Relaxed structures: La2Ru2CGe2

In La2Ru2CGe2, one La atom in 8 was replaced by Ca or Y. All runs used one cell of 28 atoms, in which the atoms and the lattice relaxed.

La2Ru2CGe2 (C2/m), relaxed in HSEsol:
{"group": "C2/m", "cell": {"a": 11.231, "b": 4.196, "c": 7.175, "beta": 128.34}, "sites": [["C", "2a", 0, 0, 0], ["Ge", "4i", 0.1717, 0, 0.7251], ["La", "4i", 0.058, 0.5, 0.2965], ["Ru", "4i", 0.1944, 0, 0.087]]}

Ca substituting for La in La2Ru2CGe2 (C2/m), 1 in 8, relaxed in r2SCAN:
28
Lattice="-4.4755 -4.2032 5.7113 4.4755 -4.2032 -5.7113 6.9111 4.2032 5.7946" pbc="T T T"
Ge 3.263 -4.203 -1.531
Ru 3.882 -2.102 -0.438
C 5.697 -2.118 0.032
C 0 0 0.002
Ru 1.81 -4.203 0.486
Ru 7.503 -2.112 0.507
Ru 1.816 0 0.484
Ge 2.471 -6.307 1.595
Ge 2.471 -2.1 1.595
Ge 8.125 0 1.616
La -0.664 -6.32 1.72
La 5.03 -4.203 1.725
La -0.664 -2.086 1.72
La 4.995 0 1.76
La 1.889 -4.203 4.053
La 7.586 -2.095 4.086
Ca 1.884 0 4.072
La 7.586 2.095 4.086
Ge -1.244 -4.203 4.159
Ge 4.44 -2.101 4.193
Ge 4.44 2.101 4.193
Ru 5.102 -4.203 5.315
Ru -0.593 -2.102 5.273
Ru 5.088 0 5.315
C 1.222 -2.086 5.743
C 6.901 0 5.792
Ru 3.028 -2.091 6.219
Ge 3.69 0 7.356

Ca substituting for La in La2Ru2CGe2 (C2/m), 1 in 8, relaxed in PBEsol:
28
Lattice="-4.4822 -4.201 5.609 4.4822 -4.201 -5.609 6.7583 4.201 5.5629" pbc="T T T"
Ge 3.171 -4.201 -1.583
Ru 3.809 -2.101 -0.508
C 5.623 -2.12 -0.034
C 0 0 0.003
Ru 7.428 -2.11 0.449
Ru 1.81 -4.201 0.486
Ru 1.816 0 0.485
Ge 8.072 0 1.539
Ge 2.487 -6.304 1.579
La 4.976 -4.201 1.614
Ge 2.487 -2.098 1.579
La 4.952 0 1.639
La -0.641 -6.316 1.666
La -0.641 -2.086 1.666
La 1.783 -4.201 3.939
La 7.409 -2.094 3.909
Ca 1.792 0 3.948
La 7.409 2.094 3.909
Ge -1.342 -4.201 4.006
Ge 4.273 -2.1 3.978
Ge 4.273 2.1 3.978
Ru 4.949 -4.201 5.083
Ru -0.673 -2.1 5.101
Ru 4.934 0 5.08
C 1.141 -2.081 5.575
C 6.746 0 5.565
Ru 2.946 -2.091 6.057
Ge 3.625 0 7.172

Ca substituting for La in La2Ru2CGe2 (C2/m), 1 in 8, relaxed in HSE06:
28
Lattice="-4.503 -4.2301 5.6609 4.503 -4.2301 -5.6609 6.793 4.2301 5.6176" pbc="T T T"
Ge 3.203 -4.23 -1.541
Ru 3.847 -2.114 -0.512
C 5.651 -2.135 -0.036
C 11.291 0 -0.04
Ru 1.801 -4.23 0.493
Ru 7.442 -2.121 0.453
Ru 1.801 0 0.488
Ge 2.492 -6.348 1.541
Ge 2.492 -2.112 1.541
Ge 8.101 0 1.51
La 4.988 -4.23 1.628
La -0.66 -6.363 1.687
La -0.66 -2.098 1.687
La 4.954 0 1.662
La 7.463 -2.106 3.946
La 7.463 2.106 3.946
La 1.809 -4.23 3.975
Ca 1.821 0 3.988
Ge -1.343 -4.23 4.091
Ge 4.305 -2.114 4.067
Ge 4.305 2.114 4.067
Ru 4.993 -4.23 5.136
Ru -0.656 -2.116 5.149
Ru 4.988 0 5.129
C 1.148 -2.095 5.625
C 6.783 0 5.622
Ru 2.938 -2.11 6.114
Ge 3.641 0 7.187

Y substituting for La in La2Ru2CGe2 (C2/m), 1 in 8, relaxed in r2SCAN:
28
Lattice="-4.457 -4.1974 5.6841 4.457 -4.1974 -5.6841 6.9025 4.1974 5.7835" pbc="T T T"
Ge 3.249 -4.197 -1.535
Ru 3.871 -2.11 -0.427
C 5.693 -2.146 0.013
Ru 1.806 -4.197 0.507
Ru 7.498 -2.124 0.507
Ru 1.809 0 0.517
Ge 2.467 -6.305 1.634
Ge 2.467 -2.09 1.634
Ge 8.119 0 1.609
La -0.67 -6.305 1.709
La -0.67 -2.09 1.709
La 5.003 0 1.741
La 5.016 -4.197 1.757
La 1.886 -4.197 4.035
La 7.575 -2.09 4.081
Y 1.88 0 4.1
La 7.575 2.09 4.081
Ge -1.242 -4.197 4.162
Ge 4.426 -2.088 4.152
Ge 4.426 2.088 4.152
Ru 5.096 -4.197 5.279
Ru -0.586 -2.087 5.257
Ru 5.076 0 5.281
C 1.236 -2.052 5.697
C 6.893 0 5.785
Ru 3.041 -2.073 6.191
Ge 3.697 0 7.34
C 2.446 0 11.465

Y substituting for La in La2Ru2CGe2 (C2/m), 1 in 8, relaxed in PBEsol:
28
Lattice="-4.4462 -4.1853 5.5886 4.4462 -4.1853 -5.5886 6.773 4.1853 5.5978" pbc="T T T"
Ge 3.167 -4.185 -1.579
Ru 3.803 -2.105 -0.478
C 5.623 -2.141 -0.031
Ru 1.804 -4.185 0.507
Ru 7.426 -2.118 0.471
Ru 1.806 0 0.522
Ge 2.477 -6.285 1.626
Ge 2.477 -2.086 1.626
La 4.959 0 1.645
Ge 8.061 0 1.565
La -0.647 -6.286 1.663
La 4.967 -4.185 1.667
La -0.647 -2.085 1.663
La 1.802 -4.185 3.944
La 7.421 -2.084 3.943
La 7.421 2.084 3.943
Ge -1.313 -4.185 4.025
Ge 4.286 -2.082 3.975
Y 1.808 0 3.989
Ge 4.286 2.082 3.975
Ru 4.966 -4.185 5.091
Ru -0.643 -2.08 5.11
Ru 4.946 0 5.095
C 1.177 -2.044 5.558
C 6.762 0 5.6
Ru 2.98 -2.067 6.059
Ge 3.649 0 7.201
C 2.326 0 11.182

Y substituting for La in La2Ru2CGe2 (C2/m), 1 in 8, relaxed in HSE06:
28
Lattice="-4.4721 -4.2115 5.6409 4.4721 -4.2115 -5.6409 6.8104 4.2115 5.6488" pbc="T T T"
Ge 3.197 -4.212 -1.542
Ru 3.844 -2.117 -0.482
C 5.651 -2.147 -0.028
Ru 1.794 -4.212 0.507
Ru 7.444 -2.129 0.466
Ru 1.797 0 0.521
Ge 8.092 0 1.532
Ge 2.48 -6.323 1.587
Ge 2.48 -2.1 1.587
La -0.669 -6.326 1.678
La 4.976 -4.212 1.683
La -0.669 -2.097 1.678
La 4.966 0 1.671
La 1.83 -4.212 3.977
La 7.481 -2.097 3.976
Y 1.84 0 4.041
La 7.481 2.097 3.976
Ge -1.311 -4.212 4.108
Ge 4.323 -2.097 4.06
Ge 4.323 2.097 4.06
Ru 5.016 -4.212 5.147
Ru 4.997 0 5.143
Ru -0.628 -2.094 5.159
C 1.179 -2.064 5.613
C 6.81 4.212 5.648
C 6.8 0 5.651
Ru 2.972 -2.083 6.107
Ge 3.655 0 7.21

Y substituting for La in La2Ru2CGe2 (C2/m), 1 in 8, relaxed in HSEsol:
28
Lattice="-4.4431 -4.1865 5.5852 4.4431 -4.1865 -5.5852 6.7417 4.1865 5.5735" pbc="T T T"
Ge 3.156 -4.187 -1.543
Ru 3.801 -2.105 -0.495
C 5.603 -2.136 -0.038
Ru 1.789 -4.187 0.509
Ru 7.389 -2.116 0.46
Ru 1.791 0 0.524
Ge 8.037 0 1.513
Ge 2.473 -6.285 1.577
Ge 2.473 -2.088 1.577
La 4.929 0 1.643
La -0.658 -6.288 1.661
La 4.938 -4.187 1.658
La -0.658 -2.085 1.661
La 1.799 -4.187 3.929
La 7.401 -2.085 3.917
La 7.401 2.085 3.917
Ge 4.261 -2.084 3.995
Y 1.812 0 3.989
Ge 4.261 2.084 3.995
Ge -1.324 -4.187 4.054
Ru 4.953 -4.187 5.069
Ru -0.642 -2.081 5.09
Ru 4.934 0 5.066
C 1.16 -2.051 5.547
C 6.732 0 5.575
Ru 2.946 -2.07 6.045
Ge 3.628 0 7.136
C 2.298 0 11.157
